Relaxed point defects in Ba4Hf2C2O7 (P4/nmm)

Each is one defect in a periodic cell, named by the atoms that it adds and removes. Nearby atoms may have rearranged, and its site needn't be the most stable one. Unless it was free, the lattice is the bulk crystal's, which may come from another functional.

C in place of one Hf atom (Ba32C17Hf15O56, charge -1, atomic moments summing to 0.7 μB), relaxed in r2SCAN:
120
Lattice="11.8049 0 0 0 11.8049 0 0 0 15.3163" pbc="T T T"
O 7.387 1.455 0.016
Ba 7.386 4.427 0.002
O 1.495 7.367 0.016
Ba 4.398 7.359 0.014
O 7.368 7.386 0.021
Ba 10.326 7.369 0.005
Ba 7.396 10.354 0.017
O 1.511 1.439 0.229
O 5.89 8.863 2.017
O 5.902 0.01 2.078
O 8.835 0.002 2.12
Hf 7.383 1.482 2.059
O 5.905 2.953 2.072
O 8.835 2.96 2.097
O 11.799 2.957 2.145
Hf 4.414 4.433 2.143
Hf 10.328 4.427 2.124
O 2.949 5.921 2.118
O 5.897 5.921 2.076
O 8.833 5.92 2.094
O 11.796 5.92 2.095
Hf 1.467 7.371 2.058
Hf 7.364 7.39 2.074
O -0.001 8.852 2.073
O 2.94 8.853 2.079
O 8.832 8.857 2.082
Hf 4.407 10.348 2.119
Hf 10.321 10.341 2.143
O 2.944 0.005 2.232
O 11.794 0.004 2.183
Hf 1.475 1.476 2.181
O 2.945 2.961 2.186
Ba 4.453 1.493 4.047
Ba 7.365 4.436 4.026
Ba 4.417 7.399 4.028
Ba 10.32 7.385 4.023
Ba 1.458 10.304 4.049
Ba 7.351 10.339 4.027
Ba 10.302 1.496 4.06
O 4.481 4.447 4.134
O 10.314 4.441 4.123
Ba 1.455 4.455 4.061
O 4.482 10.271 4.106
O 10.309 10.274 4.135
O 7.345 7.409 4.239
O 7.364 1.488 4.254
O 1.463 7.395 4.253
O 1.44 1.509 4.392
Ba 1.474 1.481 6.912
Ba 7.379 1.495 6.858
Ba 1.457 7.372 6.856
Ba 7.364 7.387 6.85
C 4.458 1.47 7.035
C 7.376 4.445 7.018
C 4.414 7.393 7.024
C 10.31 7.379 7.018
C 1.48 10.297 7.041
C 7.362 10.341 7.025
C 10.287 1.472 7.124
C 1.479 4.468 7.122
C 4.379 1.5 8.286
C 7.377 4.419 8.272
C 4.394 7.409 8.278
C 10.335 7.377 8.273
C 1.449 10.383 8.292
C 7.346 10.361 8.279
C 10.473 1.472 8.366
C 1.477 4.286 8.364
Ba 4.429 4.46 8.42
Ba 10.294 10.327 8.424
Ba 10.329 4.425 8.467
Ba 4.404 10.351 8.469
O 4.537 4.492 11.017
O 10.257 4.499 11.04
O 10.261 10.216 11.02
O 4.426 10.329 11.071
O 7.355 1.474 11.212
Ba 4.647 1.568 11.245
O 1.477 7.41 11.212
O 7.31 7.444 11.2
O 1.747 1.224 11.348
Ba 7.404 4.453 11.274
Ba 4.428 7.342 11.264
Ba 10.303 7.35 11.273
Ba 1.381 10.13 11.257
Ba 7.412 10.326 11.265
Ba 10.457 1.456 11.421
Ba 1.493 4.302 11.417
C 1.976 1.019 12.576
O 2.824 0.147 13.015
O 3.134 2.977 13.097
O 11.705 3.055 13.138
O 11.766 11.626 13.107
O 5.817 0.055 13.224
Hf 7.412 1.491 13.22
O 5.988 3.022 13.242
O 8.854 2.96 13.227
Hf 4.462 4.43 13.223
Hf 10.319 4.437 13.22
O 2.968 5.907 13.207
O 8.816 5.938 13.217
O 11.794 5.906 13.226
Hf 1.46 7.345 13.219
Hf 7.371 7.381 13.198
O 11.733 8.768 13.245
O 2.894 8.944 13.223
O 8.792 8.868 13.25
Hf 4.464 10.295 13.19
Hf 10.323 10.294 13.228
O 8.844 11.784 13.211
O 5.884 5.96 13.252
O 5.85 8.903 13.268
Ba 10.575 1.472 15.19
Ba 1.48 4.181 15.192
O 4.293 10.465 15.246
Ba 4.292 1.524 15.262
O 4.405 4.432 15.303
O 10.314 4.444 15.301
O 10.319 10.347 15.306
Ba 1.429 10.466 15.259

C in place of one Hf atom (Ba32C17Hf15O56, charge +1, atomic moments summing to 0.8 μB), loosely relaxed in r2SCAN:
120
Lattice="11.8049 0 0 0 11.8049 0 0 0 15.3163" pbc="T T T"
Ba 4.433 1.464 0.011
O 7.393 1.47 0.021
Ba 7.41 4.415 0.009
O 10.296 4.443 0.001
O 1.502 7.396 0.008
Ba 4.385 7.389 0.006
O 7.322 7.369 0.019
Ba 10.316 7.37 0.006
Ba 7.395 10.338 0.023
O 10.275 10.277 0.005
O 1.664 1.629 0.235
O 5.874 8.847 2.013
O 5.89 0.007 2.07
O 11.8 0.007 2.05
Hf 7.388 1.472 2.084
O 2.903 2.911 2.076
O 5.898 2.944 2.053
O 8.827 2.951 2.108
Hf 4.41 4.427 2.068
Hf 10.315 4.417 2.143
O 2.937 5.903 2.054
O 5.864 5.89 2.064
O 8.812 5.907 2.083
O 11.8 5.901 2.081
Hf 1.46 7.372 2.065
Hf 7.349 7.377 2.088
O 2.937 8.842 2.073
O 8.817 8.84 2.123
O 11.798 8.842 2.079
Hf 4.398 10.333 2.129
Hf 10.305 10.319 2.13
O 8.83 11.797 2.115
O 11.775 2.928 2.18
O 2.909 11.785 2.231
Hf 1.433 1.441 2.287
Ba 4.463 1.484 4.032
Ba 7.366 4.432 4.032
Ba 4.4 7.398 4.026
Ba 10.303 7.358 4.038
Ba 7.326 10.317 4.041
Ba 10.255 1.461 4.084
O 4.309 4.32 4.056
Ba 1.464 4.476 4.058
O 10.261 4.482 4.136
Ba 1.444 10.249 4.08
O 4.48 10.25 4.109
O 10.376 10.352 4.121
O 7.361 1.482 4.249
O 1.468 7.373 4.245
O 7.3 7.371 4.233
O 1.436 1.492 4.354
Ba 1.459 1.472 6.921
Ba 7.375 1.474 6.874
Ba 1.44 7.378 6.898
Ba 7.348 7.378 6.865
C 4.411 1.461 6.956
C 7.325 4.432 7.023
C 4.397 7.354 7.021
C 10.295 7.382 7.023
C 7.357 10.324 7.037
C 10.28 1.48 7.147
C 1.469 4.457 7.084
C 1.486 10.298 7.093
C 4.455 1.475 8.207
C 1.436 4.316 8.331
C 7.33 4.385 8.277
C 4.385 7.378 8.275
C 10.314 7.383 8.278
C 1.442 10.435 8.34
C 7.337 10.369 8.291
C 10.509 1.478 8.382
Ba 4.385 4.438 8.42
Ba 10.293 4.425 8.437
Ba 4.391 10.311 8.413
Ba 10.302 10.336 8.444
Ba 4.915 1.475 11.06
O 4.416 4.368 11.066
O 10.272 4.506 11.051
O 10.294 10.278 11.065
O 4.41 10.406 11.073
O 7.466 1.469 11.209
O 1.492 7.379 11.203
Ba 4.381 7.384 11.249
O 7.25 7.38 11.21
Ba 1.419 4.41 11.333
Ba 7.451 4.459 11.261
Ba 10.33 7.385 11.269
Ba 7.459 10.304 11.269
Ba 1.421 10.356 11.349
Ba 10.506 1.472 11.447
O 1.864 1.471 11.468
C 2.532 1.482 12.557
O 2.958 0.36 13.086
O 2.976 2.61 13.051
O 5.909 0.006 13.203
Hf 7.45 1.476 13.235
O 5.913 2.951 13.196
O 8.856 2.974 13.249
O 11.743 3.099 13.181
Hf 4.49 4.435 13.175
Hf 10.328 4.454 13.229
O 2.907 5.797 13.202
O 5.823 5.885 13.241
O 8.779 5.917 13.228
O 11.757 5.962 13.238
Hf 1.453 7.378 13.196
Hf 7.367 7.378 13.201
O 8.781 8.842 13.23
O 11.766 8.804 13.238
O 5.825 8.877 13.245
O 2.905 8.963 13.205
Hf 4.489 10.322 13.185
Hf 10.334 10.308 13.249
O 11.753 11.671 13.248
O 8.861 11.79 13.254
Ba 10.509 1.495 15.225
O 4.312 4.305 15.234
O 4.294 10.45 15.241
Ba 1.418 4.337 15.263
Ba 1.438 10.408 15.282

C in place of one O atom (Ba32C17Hf16O55, charge +2, atomic moments summing to 1.2 μB), relaxed in r2SCAN:
120
Lattice="11.8049 0 0 0 11.8049 0 0 0 15.3163" pbc="T T T"
O 7.397 1.448 0.022
O 1.45 7.394 0.023
O 7.432 7.43 0.033
O 1.361 1.359 0.101
Hf 10.201 10.198 1.919
O 2.954 2.952 2.046
O 5.905 5.903 2.046
O 5.914 8.847 2.05
O 2.958 0.005 2.107
O 5.903 0.003 2.057
Hf 7.382 1.46 2.084
O 5.911 2.934 2.066
O 8.851 2.941 2.073
O 0.006 2.954 2.106
Hf 4.431 4.428 2.082
Hf 10.33 4.431 2.058
O 0.006 5.9 2.057
O 2.936 5.909 2.066
O 8.85 5.911 2.05
Hf 7.35 7.346 2.09
Hf 1.463 7.38 2.084
O 2.944 8.849 2.073
O 11.734 8.835 2.132
Hf 4.433 10.328 2.058
O 8.837 11.732 2.133
Hf 1.531 1.528 2.159
O 8.842 8.841 2.326
C 11.743 11.74 2.708
O 11.121 11.118 3.705
Ba 7.321 4.436 4.028
Ba 4.438 7.318 4.028
Ba 4.455 1.525 4.054
O 4.435 4.433 4.081
Ba 1.527 4.453 4.054
O 10.309 4.498 4.086
Ba 10.338 7.175 4.052
O 4.502 10.307 4.086
Ba 7.177 10.335 4.052
O 7.37 1.479 4.244
Ba 10.208 1.829 4.169
O 7.313 7.311 4.242
O 1.482 7.369 4.243
Ba 1.833 10.206 4.167
O 1.606 1.604 4.282
Ba 1.48 1.477 6.9
Ba 7.353 1.463 6.941
Ba 1.467 7.351 6.94
Ba 7.365 7.364 6.889
C 4.435 1.441 7.033
C 1.444 4.432 7.033
C 7.404 4.409 7.015
C 4.412 7.401 7.014
C 10.323 7.501 7.001
C 7.499 10.321 7.001
C 10.304 1.52 7.077
C 1.531 10.303 7.078
C 10.328 7.347 8.247
C 7.35 10.326 8.247
C 10.35 1.438 8.327
C 4.394 1.468 8.287
C 1.47 4.392 8.287
C 7.364 4.418 8.269
C 4.42 7.361 8.269
C 1.437 10.345 8.327
Ba 4.416 4.413 8.426
Ba 10.323 4.414 8.437
Ba 4.418 10.321 8.436
Ba 10.321 10.321 8.469
O 4.407 4.404 11.075
O 10.331 4.406 11.064
O 4.41 10.33 11.064
O 10.317 10.314 11.068
O 1.468 1.466 11.243
O 7.378 1.461 11.19
Ba 10.32 7.343 11.243
O 1.462 7.376 11.19
O 7.378 7.376 11.197
Ba 7.346 10.317 11.243
Ba 4.397 1.474 11.271
Ba 10.333 1.476 11.276
Ba 1.477 4.394 11.27
Ba 7.358 4.411 11.259
Ba 4.413 7.357 11.26
Ba 1.48 10.331 11.278
Hf 10.314 10.313 13.137
Hf 1.457 1.454 13.218
Hf 7.37 1.464 13.169
O 5.888 2.943 13.227
O 8.854 2.944 13.228
Hf 4.417 4.415 13.21
Hf 10.322 4.408 13.18
O 2.945 5.885 13.227
O 5.891 5.888 13.238
O 8.853 5.881 13.217
O 11.788 5.886 13.224
Hf 1.467 7.368 13.169
Hf 7.371 7.368 13.177
O 11.781 8.849 13.224
O 2.946 8.852 13.229
O 5.884 8.851 13.218
O 8.855 8.852 13.218
Hf 4.41 10.319 13.18
O 5.888 11.785 13.223
O 8.851 11.78 13.223
O 11.778 11.776 13.239
O 2.939 2.937 13.288
O 11.791 2.944 13.254
O 2.946 11.789 13.254
Ba 10.333 7.289 15.23
Ba 7.291 10.331 15.229
Ba 4.435 1.471 15.294
Ba 10.304 1.509 15.282
Ba 1.475 4.434 15.295
O 4.431 4.428 15.283
Ba 7.37 4.405 15.288
O 10.324 4.423 15.275
Ba 4.405 7.367 15.287
Ba 1.512 10.302 15.282
O 4.426 10.321 15.275
O 10.31 10.308 15.3

C in place of one O atom (Ba32C17Hf16O55, charge +4), loosely relaxed in r2SCAN:
120
Lattice="11.8049 0 0 0 11.8049 0 0 0 15.3163" pbc="T T T"
O 7.36 7.361 0.006
O 10.514 10.512 0.068
Hf 1.64 1.639 1.733
Hf 7.369 1.488 2.04
O 2.962 2.963 2.042
O 5.902 2.951 2.023
Hf 4.469 4.469 2.037
O 2.951 5.903 2.023
O 5.916 5.92 2.046
O 8.884 5.919 2.047
Hf 1.488 7.37 2.041
O 8.846 8.848 1.967
O 5.918 8.884 2.046
O 5.878 0.037 2.057
O 8.953 0.081 2.138
O 8.81 2.997 2.067
Hf 10.312 4.454 2.083
O 0.039 5.876 2.057
Hf 7.374 7.373 2.054
O 2.998 8.809 2.067
O 0.082 8.953 2.139
Hf 4.452 10.313 2.084
O 11.801 2.687 2.223
Hf 10.212 10.211 2.173
O 2.687 11.801 2.224
O 0.067 0.068 3.281
C 0.762 0.766 3.903
O 4.419 4.42 4.038
Ba 7.299 4.477 4.024
Ba 4.476 7.298 4.028
Ba 4.545 1.505 4.066
O 10.359 4.421 4.083
Ba 1.503 4.545 4.067
Ba 10.34 7.334 4.088
O 10.147 10.149 4.143
Ba 7.333 10.34 4.091
O 4.422 10.358 4.083
O 7.287 1.523 4.235
O 1.523 7.285 4.235
O 7.379 7.38 4.183
Ba 9.887 1.84 4.286
Ba 1.84 9.887 4.287
Ba 7.385 7.383 6.887
C 4.367 1.473 7.015
C 1.471 4.365 7.014
C 7.387 4.424 6.984
C 10.321 7.319 7.033
C 4.425 7.385 6.983
C 7.321 10.322 7.033
Ba 7.293 1.469 7.109
C 10.204 1.533 7.131
Ba 1.467 7.295 7.108
C 1.531 10.203 7.132
C 7.369 4.423 8.239
C 4.423 7.367 8.238
C 4.393 1.462 8.27
C 1.46 4.393 8.269
C 10.338 7.38 8.286
C 7.382 10.338 8.286
C 10.375 1.434 8.368
Ba 1.466 1.461 8.359
Ba 4.451 4.448 8.374
Ba 10.285 4.443 8.409
Ba 4.44 10.288 8.407
Ba 10.296 10.293 8.404
C 1.432 10.376 8.369
O 1.504 1.506 10.947
O 4.454 4.453 11.029
O 10.308 4.461 11.056
O 4.461 10.309 11.055
O 10.309 10.308 11.113
Ba 4.552 1.49 11.222
O 7.408 1.481 11.154
Ba 7.399 4.485 11.227
Ba 1.491 4.556 11.231
O 1.479 7.41 11.154
Ba 4.484 7.398 11.235
O 7.437 7.436 11.203
Ba 10.246 1.47 11.27
Ba 10.299 7.412 11.252
Ba 1.472 10.248 11.262
Ba 7.413 10.301 11.26
Hf 1.497 1.497 12.97
O 0.03 0.027 13.105
O 2.968 0.03 13.098
Hf 7.402 1.487 13.139
O 0.03 2.968 13.098
O 2.965 2.962 13.126
Hf 4.444 4.446 13.145
Hf 1.489 7.401 13.139
O 5.911 0.014 13.207
O 8.876 0.009 13.247
O 5.916 2.965 13.194
O 8.874 2.969 13.226
Hf 10.351 4.435 13.158
O 0.01 5.915 13.208
O 2.966 5.917 13.195
O 5.915 5.912 13.191
Hf 7.398 7.399 13.191
O 0.009 8.876 13.247
O 2.965 8.877 13.226
Hf 4.435 10.35 13.158
Hf 10.358 10.36 13.219
O 8.886 5.908 13.253
O 5.909 8.887 13.254
O 8.892 8.889 13.334
O 1.453 1.454 15.17
Ba 4.554 1.499 15.172
Ba 10.249 1.516 15.218
O 4.413 4.411 15.242
Ba 1.501 4.556 15.165
Ba 4.441 7.389 15.246
Ba 1.519 10.251 15.224
O 7.389 1.467 15.311
Ba 7.392 4.444 15.256
O 10.437 4.36 15.288
O 1.464 7.39 15.311
Ba 10.345 7.359 15.262
Ba 7.363 10.348 15.253
O 4.361 10.436 15.288

C in place of one O atom (Ba32C17Hf16O55, charge -2), loosely relaxed in r2SCAN:
120
Lattice="11.8049 0 0 0 11.8049 0 0 0 15.3163" pbc="T T T"
Ba 4.384 1.473 0.034
O 7.378 1.476 0.006
Ba 10.372 1.472 0.036
Ba 1.475 4.383 0.039
Ba 7.376 4.418 0
O 1.474 7.376 0.006
Ba 10.336 7.379 0.005
Ba 7.377 10.337 0.001
Ba 1.474 10.373 0.034
O 2.962 2.962 2.035
O 11.791 2.963 2.039
O 2.963 11.793 2.039
O 11.791 11.792 2.035
Hf 7.377 1.474 2.101
O 5.918 2.955 2.066
O 8.836 2.955 2.062
Hf 4.417 4.417 2.13
Hf 10.336 4.418 2.129
O 2.955 5.919 2.067
O 5.912 5.913 2.056
O 8.843 5.913 2.056
O 11.798 5.918 2.064
Hf 1.473 7.377 2.101
Hf 7.378 7.378 2.063
O 2.954 8.836 2.063
O 5.913 8.843 2.057
O 8.842 8.842 2.053
O 11.799 8.837 2.066
Hf 4.418 10.336 2.13
Hf 10.335 10.336 2.129
O 5.919 11.799 2.064
O 8.836 11.8 2.066
Hf 1.474 1.475 2.253
Ba 7.378 4.426 4.015
Ba 4.427 7.379 4.016
Ba 10.329 7.379 4.015
Ba 7.378 10.328 4.017
Ba 4.376 1.474 4.115
Ba 10.379 1.475 4.113
Ba 1.474 4.376 4.113
O 4.472 4.473 4.117
O 10.281 4.474 4.114
O 4.472 10.281 4.117
O 10.282 10.282 4.116
Ba 1.476 10.38 4.113
O 7.376 1.476 4.236
O 1.475 7.375 4.237
O 7.378 7.376 4.236
C 1.477 1.476 4.429
Ba 7.375 1.473 6.848
Ba 1.473 7.379 6.847
Ba 7.378 7.38 6.853
C 7.377 4.436 7.015
C 4.435 7.377 7.016
C 10.32 7.378 7.017
C 7.377 10.319 7.017
Ba 1.477 1.476 7.14
C 4.533 1.476 7.091
C 10.22 1.476 7.089
C 1.475 4.535 7.091
C 1.475 10.22 7.089
C 4.437 1.475 8.342
C 10.317 1.476 8.341
C 1.475 4.438 8.342
C 7.378 4.438 8.27
C 4.437 7.377 8.27
C 10.318 7.377 8.271
C 1.475 10.316 8.341
C 7.378 10.317 8.272
Ba 4.417 4.415 8.432
Ba 10.339 4.42 8.431
Ba 4.418 10.338 8.431
Ba 10.338 10.336 8.431
O 4.433 4.433 11.045
O 10.321 4.433 11.046
O 4.433 10.322 11.045
O 10.321 10.321 11.046
O 1.475 1.477 11.176
O 7.378 1.476 11.191
O 1.475 7.378 11.19
O 7.378 7.377 11.166
Ba 4.412 1.474 11.282
Ba 10.343 1.475 11.287
Ba 1.474 4.411 11.281
Ba 7.377 4.415 11.267
Ba 4.416 7.378 11.265
Ba 10.339 7.377 11.261
Ba 1.475 10.342 11.287
Ba 7.377 10.34 11.262
Hf 1.474 1.473 13.202
Hf 7.377 1.476 13.188
O 2.964 2.964 13.203
O 5.898 2.96 13.214
O 8.856 2.96 13.217
O 11.791 2.965 13.205
Hf 4.429 4.429 13.218
Hf 10.324 4.428 13.218
O 2.96 5.898 13.214
O 5.898 5.898 13.197
O 8.858 5.899 13.199
O 11.794 5.899 13.215
Hf 1.477 7.379 13.188
Hf 7.376 7.377 13.161
O 2.961 8.857 13.217
O 5.899 8.858 13.198
O 8.857 8.857 13.199
O 11.793 8.855 13.216
Hf 4.428 10.325 13.217
Hf 10.326 10.326 13.219
O 2.965 11.79 13.202
O 5.899 11.793 13.214
O 8.856 11.793 13.215
O 11.789 11.79 13.203
O 1.474 1.476 15.266
O 4.442 4.442 15.273
O 10.311 4.443 15.273
Ba 4.419 7.378 15.314
O 7.378 7.377 15.303
O 4.443 10.312 15.273
O 10.311 10.311 15.273

C in place of one O atom (Ba32C17Hf16O55, charge +3, atomic moments summing to 0.7 μB), loosely relaxed in r2SCAN:
120
Lattice="11.8049 0 0 0 11.8049 0 0 0 15.3163" pbc="T T T"
O 7.423 1.428 0.034
O 1.431 7.421 0.034
O 7.432 7.43 0.026
O 1.364 1.362 0.108
Hf 10.176 10.174 1.879
O 2.966 2.963 2.034
Hf 10.321 4.438 2.043
O 5.907 5.904 2.033
O 8.854 5.912 2.044
O 5.915 8.852 2.044
Hf 4.44 10.318 2.042
O 5.908 0.003 2.059
Hf 7.387 1.472 2.09
Hf 1.57 1.569 2.149
O 5.914 2.93 2.059
O 11.754 2.866 2.129
O 8.832 2.967 2.087
Hf 4.442 4.44 2.064
O 0.005 5.907 2.06
O 2.932 5.911 2.061
Hf 7.348 7.345 2.077
Hf 1.474 7.385 2.09
O 2.968 8.83 2.087
O 2.868 11.752 2.129
O 11.774 8.936 2.194
O 8.938 11.773 2.195
O 8.838 8.836 2.325
C 11.724 11.721 2.719
O 11.228 11.225 3.73
Ba 7.293 4.454 4.029
Ba 4.455 7.29 4.029
Ba 4.473 1.531 4.063
O 4.435 4.431 4.067
Ba 1.533 4.471 4.063
O 10.315 4.511 4.083
Ba 10.331 7.164 4.067
O 4.514 10.314 4.082
Ba 7.166 10.33 4.067
O 7.311 7.307 4.23
O 7.372 1.488 4.251
O 1.6 1.598 4.265
Ba 10.138 1.947 4.254
O 1.488 7.369 4.251
Ba 1.951 10.135 4.254
Ba 1.472 1.469 6.904
Ba 7.361 7.361 6.906
C 4.422 1.436 7.027
Ba 7.336 1.454 6.994
C 1.439 4.42 7.028
C 7.415 4.401 7.005
Ba 1.459 7.334 6.995
C 4.405 7.413 7.006
C 10.313 7.501 6.996
C 7.5 10.311 6.996
C 10.295 1.515 7.101
C 1.527 10.294 7.102
C 10.324 7.34 8.241
C 7.343 10.322 8.241
C 10.349 1.429 8.35
C 4.389 1.465 8.281
C 1.467 4.386 8.282
C 7.359 4.413 8.259
C 4.415 7.356 8.26
C 1.428 10.344 8.349
Ba 4.414 4.413 8.419
Ba 10.319 4.412 8.434
Ba 4.415 10.315 8.433
Ba 10.315 10.314 8.461
O 4.403 4.401 11.078
O 10.328 4.405 11.065
O 4.408 10.326 11.065
O 10.318 10.316 11.059
O 1.457 1.456 11.246
O 7.37 1.467 11.183
Ba 10.32 7.342 11.229
O 1.468 7.366 11.184
Ba 4.414 7.351 11.249
O 7.372 7.37 11.185
Ba 7.344 10.317 11.23
Ba 4.393 1.473 11.264
Ba 10.338 1.471 11.269
Ba 1.476 4.391 11.261
Ba 7.352 4.412 11.251
Ba 1.474 10.335 11.271
Hf 10.311 10.308 13.112
Hf 1.459 1.455 13.22
Hf 7.373 1.46 13.156
O 5.889 2.938 13.237
O 8.857 2.94 13.23
Hf 4.418 4.415 13.202
Hf 10.322 4.408 13.164
O 2.94 5.886 13.236
O 5.889 5.887 13.234
O 8.856 5.881 13.216
O 11.787 5.885 13.226
Hf 1.463 7.371 13.157
Hf 7.369 7.366 13.162
O 8.851 8.849 13.2
O 11.777 8.847 13.214
O 2.943 8.854 13.23
O 5.883 8.852 13.217
Hf 4.41 10.32 13.165
O 5.889 11.784 13.226
O 8.85 11.776 13.213
O 2.938 2.938 13.289
O 11.79 2.944 13.254
O 2.947 11.787 13.254
O 11.773 11.772 13.253
Ba 10.326 7.272 15.202
Ba 1.526 10.298 15.25
Ba 7.275 10.323 15.202
Ba 4.455 1.474 15.27
Ba 10.299 1.523 15.251
O 4.432 4.429 15.279
Ba 7.37 4.407 15.268
O 10.335 4.411 15.277
Ba 1.478 4.454 15.274
Ba 4.408 7.367 15.27
O 4.414 10.332 15.277
O 10.272 10.269 15.287

C in place of one O atom (Ba32C17Hf16O55, charge +1, atomic moments summing to 0.6 μB), loosely relaxed in r2SCAN:
120
Lattice="11.8049 0 0 0 11.8049 0 0 0 15.3163" pbc="T T T"
Ba 4.417 1.475 -0.001
O 7.388 1.468 0.01
Ba 1.479 4.415 0.001
O 1.469 7.385 0.01
O 7.452 7.45 0.035
O 1.394 1.392 0.088
Hf 10.228 10.226 1.923
O 5.885 0.014 2.05
O 5.914 5.909 2.038
O 2.96 0.01 2.108
Hf 7.381 1.457 2.083
O 5.919 2.945 2.069
O 8.859 2.926 2.076
O 0.012 2.957 2.108
O 2.965 2.962 2.077
Hf 4.43 4.428 2.096
Hf 10.333 4.424 2.078
O 0.015 5.885 2.05
O 2.946 5.916 2.07
O 8.848 5.907 2.057
Hf 1.461 7.379 2.084
Hf 7.365 7.364 2.103
O 5.91 8.845 2.057
O 11.714 8.774 2.079
O 2.928 8.859 2.076
Hf 4.427 10.33 2.077
O 8.778 11.712 2.08
Hf 1.494 1.491 2.174
O 8.831 8.827 2.412
C 11.725 11.722 2.56
O 11.084 11.081 3.652
Ba 4.444 1.529 4.048
Ba 1.532 4.441 4.048
Ba 7.334 4.432 4.032
Ba 10.347 7.195 4.038
Ba 4.436 7.333 4.029
Ba 7.196 10.344 4.033
Ba 10.282 1.753 4.139
O 4.459 4.456 4.099
O 10.314 4.495 4.098
Ba 1.757 10.279 4.14
O 4.497 10.312 4.097
O 7.381 1.461 4.236
O 1.462 7.378 4.236
O 1.65 1.648 4.328
O 7.284 7.279 4.266
Ba 1.487 1.484 6.904
Ba 7.376 1.472 6.9
Ba 1.476 7.376 6.9
Ba 7.356 7.355 6.879
C 4.46 1.454 7.041
C 7.406 4.408 7.022
C 1.456 4.458 7.042
C 4.411 7.403 7.023
C 10.322 7.503 7.001
C 7.503 10.32 7.003
C 10.314 1.523 7.073
C 1.533 10.313 7.073
C 10.327 7.353 8.247
C 7.356 10.325 8.249
C 10.355 1.443 8.323
C 4.397 1.474 8.295
C 1.475 4.395 8.295
C 7.371 4.419 8.277
C 4.422 7.367 8.278
C 1.442 10.349 8.323
Ba 4.426 4.424 8.439
Ba 10.324 4.416 8.438
Ba 4.418 10.321 8.439
Ba 10.333 10.33 8.469
O 4.418 4.416 11.075
O 10.335 4.412 11.063
O 4.415 10.333 11.064
O 10.327 10.325 11.051
O 7.359 1.449 11.184
O 1.457 1.455 11.235
O 7.347 7.345 11.19
O 1.451 7.355 11.184
Ba 4.402 1.473 11.288
Ba 10.335 1.471 11.28
Ba 1.477 4.4 11.286
Ba 7.36 4.42 11.266
Ba 10.331 7.344 11.257
Ba 4.423 7.359 11.26
Ba 1.474 10.332 11.281
Ba 7.345 10.328 11.251
Hf 10.31 10.307 13.146
Hf 1.459 1.456 13.222
Hf 7.368 1.465 13.171
O 5.888 2.946 13.222
O 8.851 2.943 13.211
Hf 4.418 4.415 13.22
Hf 10.321 4.405 13.198
O 2.95 5.887 13.222
O 8.852 5.881 13.218
O 11.785 5.884 13.232
Hf 1.467 7.366 13.171
Hf 7.374 7.371 13.176
O 2.947 8.847 13.211
O 5.883 8.85 13.218
O 8.849 8.85 13.172
O 11.783 8.848 13.215
Hf 4.407 10.319 13.197
O 5.888 11.781 13.231
O 8.849 11.78 13.214
O 11.776 11.774 13.247
O 2.94 2.939 13.272
O 11.786 2.939 13.25
O 5.89 5.89 13.257
O 2.942 11.784 13.25
Ba 10.336 7.299 15.249
Ba 10.313 1.472 15.311
O 4.425 4.423 15.286
Ba 7.37 4.408 15.3
O 10.316 4.413 15.283
Ba 4.41 7.368 15.307
Ba 1.476 10.311 15.309
O 4.416 10.313 15.282
Ba 7.301 10.335 15.255
O 10.267 10.264 15.264
